Relaxed surfaces of CdGaSSb (Pmn21)

Miller indices refer to the conventional cell with roughly a = 4.2 Å, b = 8.4 Å, c = 6.0 Å. A slab's termination, or an adsorbate's site, needn't be the most stable one. Unless it was free, the lattice is the bulk crystal's, which may come from another functional.

A (010) slab (4 Cd, 4 Ga, 4 S and 4 Sb atoms), relaxed in r2SCAN+rVV10:
16
Lattice="4.2403 0 0 0 6.0117 0 0 0 29.0347" pbc="T T F"
S 0 1.483 7.107
Cd 2.12 2.753 7.625
Ga 0 0.426 9.154
Sb 2.12 4.917 9.303
Sb 0 1.88 11.367
Ga 2.12 3.416 11.468
Cd 0 0.036 13.434
S 2.12 4.564 13.499
S 0 1.558 15.536
Cd 2.12 3.042 15.601
Ga 0 0.41 17.567
Sb 2.12 4.886 17.668
Sb 0 1.912 19.732
Ga 2.12 3.432 19.88
Cd 0 5.759 21.41
S 2.12 4.489 21.928

A (100) slab (6 Cd, 6 Ga, 6 S and 6 Sb atoms), relaxed in r2SCAN+rVV10:
24
Lattice="6.0117 0 0 0 8.3593 0 0 0 24.9809" pbc="T T F"
Sb 5.008 3.173 6.793
S 4.486 7.292 7.207
Cd 3.366 1.179 7.74
Ga 3.682 5.241 7.662
Ga 0.204 3.064 9.157
Cd 5.963 7.309 9.277
S 1.417 1.059 9.358
Sb 1.729 5.197 9.363
Sb 4.778 3.121 11.373
S 4.421 7.331 11.396
Cd 2.896 1.085 11.505
Ga 3.295 5.284 11.48
Ga 0.289 3.075 13.501
Cd 5.902 7.274 13.476
S 1.415 1.029 13.585
Sb 1.772 5.238 13.608
Sb 4.735 3.163 15.617
S 4.423 7.301 15.622
Cd 2.958 1.05 15.704
Ga 3.21 5.295 15.824
Cd 0.36 7.18 17.24
Ga 0.676 3.118 17.319
S 1.48 1.067 17.773
Sb 2.002 5.186 18.187

A (122) slab (10 Cd, 10 Ga, 10 S and 10 Sb atoms), relaxed in r2SCAN+rVV10 with the first 8 atoms held:
40
Lattice="10.2965 0 0 3.5099 9.7848 0 0 0 23.1505" pbc="T T F"
Cd 9.412 0.312 11.443
S 10.248 2.76 11.44
Cd 9.434 7.664 11.42
S 6.818 0.306 11.453
Ga 2.274 2.633 11.661
Ga 5.837 5.039 11.73
Sb 3.213 5.072 11.674
Sb 6.681 7.512 11.684
Sb 6.55 0.388 7.095
S 10.295 2.954 7.134
Sb 6.64 7.668 7.116
S 3.466 5.332 7.217
Cd 9.208 0.784 7.69
Cd 2.384 3.126 7.765
Ga 5.61 5.42 7.897
Ga 9.157 7.879 7.873
Cd 9.451 4.018 9.244
S 10.309 6.48 9.288
S 3.501 8.909 9.334
Cd 2.607 6.506 9.351
Ga 5.892 1.272 9.502
Ga 5.834 8.685 9.459
Sb 3.274 1.337 9.616
Sb 6.709 3.787 9.586
S 10.288 6.312 13.471
Cd 5.869 1.558 13.568
S 6.793 3.955 13.558
Cd 9.414 3.844 13.662
Sb 3.247 8.674 13.754
Sb 3.114 1.44 13.862
Ga 2.314 6.203 13.889
Ga 5.863 8.715 13.893
Cd 9.169 7.916 15.033
Ga 8.942 0.602 15.342
Cd 5.523 5.385 15.276
Ga 1.952 3.018 15.581
S 6.72 0.298 15.663
S 6.792 7.587 15.674
Sb 9.747 2.871 16.283
Sb 2.958 5.314 16.287
